Relaxed structures: LaPd5Al2

Films of LaPd5Al2 with (100) faces were cut to different thicknesses. Each has the bulk's composition, and bare surfaces. Indices refer to the conventional cell of the ordered crystal (I4/mmm). On the tetragonal axes of the simpler crystal in which Pd and La aren't told apart, (100) is of the type {110}. The in-plane lattice was held at the bulk's, and all atoms relaxed.

LaPd5Al2 (I4/mmm), relaxed in PBEsol:
{"group": "I4/mmm", "cell": {"a": 4.157, "c": 14.914}, "sites": [["Al", "4e", 0, 0, 0.2532], ["La", "2a", 0, 0, 0], ["Pd", "2b", 0, 0, 0.5], ["Pd", "8g", 0, 0.5, 0.1472]]}

The (100) surface of LaPd5Al2 (I4/mmm), 4.2 Å film, relaxed in r2SCAN:
16
Lattice="15.0664 0 0 0 4.1876 0 0 0 15.0786" pbc="T T F"
La 7.533 2.094 6.306
Al 3.757 2.094 6.396
Al 11.309 2.094 6.396
Pd 2.26 0 6.587
Pd 5.192 0 6.624
Pd 9.874 0 6.624
Pd 12.807 0 6.587
Pd 0 2.094 6.93
Pd 7.533 0 8.149
Pd 2.341 2.094 8.454
Pd 5.274 2.094 8.492
Pd 9.793 2.094 8.492
Pd 12.725 2.094 8.454
Al 3.776 0 8.683
Al 11.29 0 8.683
La 0 0 8.773

The (100) surface of LaPd5Al2 (I4/mmm), 4.2 Å film, relaxed in PBEsol:
16
Lattice="14.9141 0 0 0 4.1573 0 0 0 15.0786" pbc="T T F"
La 7.457 2.079 6.282
Al 3.686 2.079 6.385
Al 11.229 2.079 6.385
Pd 2.186 0 6.635
Pd 5.133 0 6.603
Pd 9.781 0 6.603
Pd 12.728 0 6.635
Pd 0 2.079 6.962
Pd 7.457 0 8.117
Pd 5.271 2.079 8.444
Pd 9.643 2.079 8.444
Pd 2.324 2.079 8.476
Pd 12.59 2.079 8.476
Al 3.771 0 8.694
Al 11.143 0 8.694
La 0 0 8.797

The (100) surface of LaPd5Al2 (I4/mmm), 6.2 Å film, relaxed in r2SCAN:
24
Lattice="15.0664 0 0 0 4.1876 0 0 0 17.1573" pbc="T T F"
La 7.533 2.094 6.363
Pd 2.355 0 6.513
Pd 12.711 0 6.513
Al 3.779 2.094 6.459
Al 11.287 2.094 6.459
Pd 5.307 0 6.703
Pd 9.76 0 6.703
Pd 0 2.094 6.652
La 0 0 8.579
Al 3.696 0 8.579
Pd 7.533 0 8.579
Al 11.371 0 8.579
Pd 2.256 2.094 8.579
Pd 5.41 2.094 8.579
Pd 9.657 2.094 8.579
Pd 12.811 2.094 8.579
Pd 5.307 0 10.454
Pd 9.76 0 10.454
Pd 0 2.094 10.505
Pd 2.355 0 10.645
Pd 12.711 0 10.645
Al 3.779 2.094 10.698
Al 11.287 2.094 10.698
La 7.533 2.094 10.794

The (100) surface of LaPd5Al2 (I4/mmm), 6.2 Å film, relaxed in PBEsol:
24
Lattice="14.9141 0 0 0 4.1573 0 0 0 17.1573" pbc="T T F"
Al 3.725 2.079 6.447
La 7.457 2.079 6.388
Al 11.189 2.079 6.447
Pd 2.297 0 6.528
Pd 12.617 0 6.528
Pd 5.261 0 6.713
Pd 9.654 0 6.713
Pd 0 2.079 6.673
La 0 0 8.579
Al 3.654 0 8.579
Pd 7.457 0 8.579
Al 11.26 0 8.579
Pd 2.213 2.079 8.579
Pd 5.368 2.079 8.579
Pd 9.546 2.079 8.579
Pd 12.701 2.079 8.579
Pd 5.261 0 10.444
Pd 9.654 0 10.444
Pd 0 2.079 10.484
Pd 2.297 0 10.629
Pd 12.617 0 10.629
Al 3.725 2.079 10.711
Al 11.189 2.079 10.711
La 7.457 2.079 10.77

The (100) surface of LaPd5Al2 (I4/mmm), 8.3 Å film, relaxed in r2SCAN:
32
Lattice="15.0664 0 0 0 4.1876 0 0 0 19.2359" pbc="T T F"
La 7.533 2.094 6.317
Al 3.715 2.094 6.412
Al 11.352 2.094 6.412
Pd 2.321 0 6.561
Pd 5.242 0 6.639
Pd 9.824 0 6.639
Pd 12.745 0 6.561
Pd 0 2.094 6.654
Pd 7.533 0 8.371
La 0 0 8.542
Al 3.761 0 8.616
Al 11.305 0 8.616
Pd 2.246 2.094 8.602
Pd 5.348 2.094 8.552
Pd 9.718 2.094 8.552
Pd 12.82 2.094 8.602
Pd 5.287 0 10.634
Pd 9.78 0 10.634
Al 3.772 2.094 10.62
Al 11.294 2.094 10.62
Pd 2.185 0 10.684
Pd 12.881 0 10.684
La 7.533 2.094 10.694
Pd 0 2.094 10.865
Pd 7.533 0 12.582
Pd 2.291 2.094 12.597
Pd 12.775 2.094 12.597
Pd 5.212 2.094 12.675
Pd 9.854 2.094 12.675
Al 3.818 0 12.824
Al 11.248 0 12.824
La 0 0 12.919

The (100) surface of LaPd5Al2 (I4/mmm), 8.3 Å film, relaxed in PBEsol:
32
Lattice="14.9141 0 0 0 4.1573 0 0 0 19.2359" pbc="T T F"
La 7.457 2.079 6.339
Al 3.659 2.079 6.412
Al 11.255 2.079 6.412
Pd 2.258 0 6.593
Pd 12.656 0 6.593
Pd 5.194 0 6.652
Pd 9.72 0 6.652
Pd 0 2.079 6.691
Pd 7.457 0 8.385
Pd 5.31 2.079 8.547
Pd 9.604 2.079 8.547
La 0 0 8.571
Al 3.716 0 8.62
Al 11.198 0 8.62
Pd 2.199 2.079 8.621
Pd 12.715 2.079 8.621
Pd 5.258 0 10.615
Pd 9.656 0 10.615
Al 3.741 2.079 10.616
Al 11.173 2.079 10.616
Pd 2.147 0 10.689
Pd 12.768 0 10.689
La 7.457 2.079 10.665
Pd 0 2.079 10.851
Pd 7.457 0 12.545
Pd 2.263 2.079 12.584
Pd 5.199 2.079 12.643
Pd 9.715 2.079 12.643
Pd 12.651 2.079 12.584
Al 3.798 0 12.824
Al 11.116 0 12.824
La 0 0 12.897

The (100) surface of LaPd5Al2 (I4/mmm), 10.4 Å film, relaxed in r2SCAN:
40
Lattice="15.0664 0 0 0 4.1876 0 0 0 21.3146" pbc="T T F"
La 7.533 2.094 6.324
Al 3.778 2.094 6.393
Al 11.288 2.094 6.393
Pd 2.38 0 6.515
Pd 12.686 0 6.515
Pd 0 2.094 6.592
Pd 5.281 0 6.666
Pd 9.785 0 6.666
Pd 7.533 0 8.43
La 0 0 8.454
Al 3.769 0 8.613
Al 11.297 0 8.613
Pd 2.262 2.094 8.552
Pd 5.34 2.094 8.604
Pd 9.726 2.094 8.604
Pd 12.804 2.094 8.552
Pd 2.195 0 10.657
Pd 5.3 0 10.657
Pd 9.767 0 10.657
Pd 12.872 0 10.657
Pd 0 2.094 10.657
Al 3.693 2.094 10.657
La 7.533 2.094 10.657
Al 11.374 2.094 10.657
Al 3.769 0 12.701
Al 11.297 0 12.701
Pd 5.34 2.094 12.711
Pd 9.726 2.094 12.711
Pd 2.262 2.094 12.763
Pd 12.804 2.094 12.763
La 0 0 12.861
Pd 7.533 0 12.884
Pd 5.281 0 14.649
Pd 9.785 0 14.649
Pd 0 2.094 14.722
Pd 2.38 0 14.799
Pd 12.686 0 14.799
Al 3.778 2.094 14.922
Al 11.288 2.094 14.922
La 7.533 2.094 14.991

The (100) surface of LaPd5Al2 (I4/mmm), 10.4 Å film, relaxed in PBEsol:
40
Lattice="14.9141 0 0 0 4.1573 0 0 0 21.3146" pbc="T T F"
Al 3.722 2.079 6.401
La 7.457 2.079 6.362
Al 11.192 2.079 6.401
Pd 2.32 0 6.554
Pd 12.594 0 6.554
Pd 0 2.079 6.635
Pd 5.235 0 6.688
Pd 9.679 0 6.688
La 0 0 8.485
Pd 7.457 0 8.453
Al 3.728 0 8.628
Al 11.186 0 8.628
Pd 2.217 2.079 8.573
Pd 5.307 2.079 8.612
Pd 9.607 2.079 8.612
Pd 12.697 2.079 8.573
Pd 2.152 0 10.657
Pd 5.271 0 10.657
Pd 9.643 0 10.657
Pd 12.762 0 10.657
Pd 0 2.079 10.657
Al 3.661 2.079 10.657
La 7.457 2.079 10.657
Al 11.253 2.079 10.657
Al 3.728 0 12.687
Al 11.186 0 12.687
Pd 2.217 2.079 12.742
Pd 5.307 2.079 12.703
Pd 9.607 2.079 12.703
Pd 12.697 2.079 12.742
La 0 0 12.83
Pd 7.457 0 12.861
Pd 5.235 0 14.626
Pd 9.679 0 14.626
Pd 0 2.079 14.679
Pd 2.32 0 14.761
Pd 12.594 0 14.761
Al 3.722 2.079 14.914
Al 11.192 2.079 14.914
La 7.457 2.079 14.953
